Relaxed surfaces of GeO2 (Pbcn)

Miller indices refer to the conventional cell with roughly a = 4.3 Å, b = 5.3 Å, c = 4.8 Å. A slab's termination, or an adsorbate's site, needn't be the most stable one. Unless it was free, the lattice is the bulk crystal's, which may come from another functional.

A (100) slab (12 Ge and 24 O atoms), relaxed in r2SCAN+rVV10:
36
Lattice="4.7633 0 0 0 5.3148 0 0 0 26.647" pbc="T T F"
O 2.698 0.502 6.955
O 0.316 4.813 6.955
Ge 1.279 0.616 7.992
Ge 3.66 4.699 7.992
O 4.433 0.697 9.016
O 1.994 2.033 9.049
O 4.376 3.281 9.049
O 2.051 4.618 9.016
Ge 3.548 1.87 10.103
Ge 1.167 3.444 10.103
O 0.365 2.07 11.114
O 2.747 3.244 11.114
O 2.747 0.609 11.243
O 0.365 4.706 11.243
Ge 1.185 0.831 12.247
Ge 3.566 4.484 12.247
O 4.376 0.607 13.241
O 1.994 4.708 13.241
O 1.994 2.05 13.406
O 4.376 3.265 13.406
Ge 3.566 1.826 14.4
Ge 1.185 3.488 14.4
O 0.365 2.048 15.404
O 2.747 3.267 15.404
O 2.747 0.587 15.533
O 0.365 4.728 15.533
Ge 1.167 0.787 16.544
Ge 3.548 4.528 16.544
O 4.376 0.624 17.598
O 2.051 1.96 17.631
O 4.433 3.355 17.631
O 1.994 4.691 17.598
Ge 3.66 2.041 18.655
Ge 1.279 3.273 18.655
O 0.316 2.156 19.692
O 2.698 3.159 19.692

A (100) slab (20 Ge and 40 O atoms), relaxed in r2SCAN+rVV10 with the first 24 atoms held:
60
Lattice="4.7633 0 0 0 5.3148 0 0 0 35.2458" pbc="T T F"
O 2.004 2.057 13.399
O 4.385 3.258 13.399
Ge 3.572 1.817 14.398
Ge 1.191 3.498 14.398
O 0.378 2.057 15.398
O 2.76 3.258 15.398
O 2.76 0.6 15.549
O 0.378 4.715 15.549
Ge 1.191 0.84 16.548
Ge 3.572 4.475 16.548
O 4.385 0.6 17.547
O 2.004 4.715 17.547
O 2.004 2.057 17.698
O 4.385 3.258 17.698
Ge 3.572 1.817 18.698
Ge 1.191 3.498 18.698
O 0.378 2.057 19.697
O 2.76 3.258 19.697
O 2.76 0.6 19.848
O 0.378 4.715 19.848
Ge 1.191 0.84 20.847
Ge 3.572 4.475 20.847
O 4.385 0.6 21.847
O 2.004 4.715 21.847
O 2.705 0.502 6.952
O 0.323 4.813 6.952
Ge 1.286 0.615 7.989
Ge 3.667 4.699 7.989
O 4.441 0.697 9.014
O 2.002 2.033 9.047
O 4.384 3.281 9.047
O 2.059 4.618 9.014
Ge 3.556 1.87 10.101
Ge 1.175 3.445 10.101
O 0.374 2.069 11.111
O 2.755 3.246 11.111
O 2.758 0.609 11.244
O 0.376 4.705 11.244
Ge 1.195 0.834 12.247
Ge 3.576 4.481 12.247
O 4.388 0.601 13.245
O 2.007 4.714 13.245
O 2.007 2.056 22.001
O 4.388 3.258 22.001
Ge 3.576 1.823 22.999
Ge 1.195 3.491 22.999
O 0.376 2.048 24.002
O 2.758 3.267 24.002
O 2.755 0.588 24.135
O 0.374 4.727 24.135
Ge 1.175 0.787 25.144
Ge 3.556 4.528 25.144
O 4.384 0.624 26.198
O 2.059 1.961 26.232
O 4.441 3.354 26.232
O 2.002 4.691 26.198
Ge 3.667 2.042 27.257
Ge 1.286 3.273 27.257
O 0.323 2.155 28.294
O 2.705 3.16 28.294
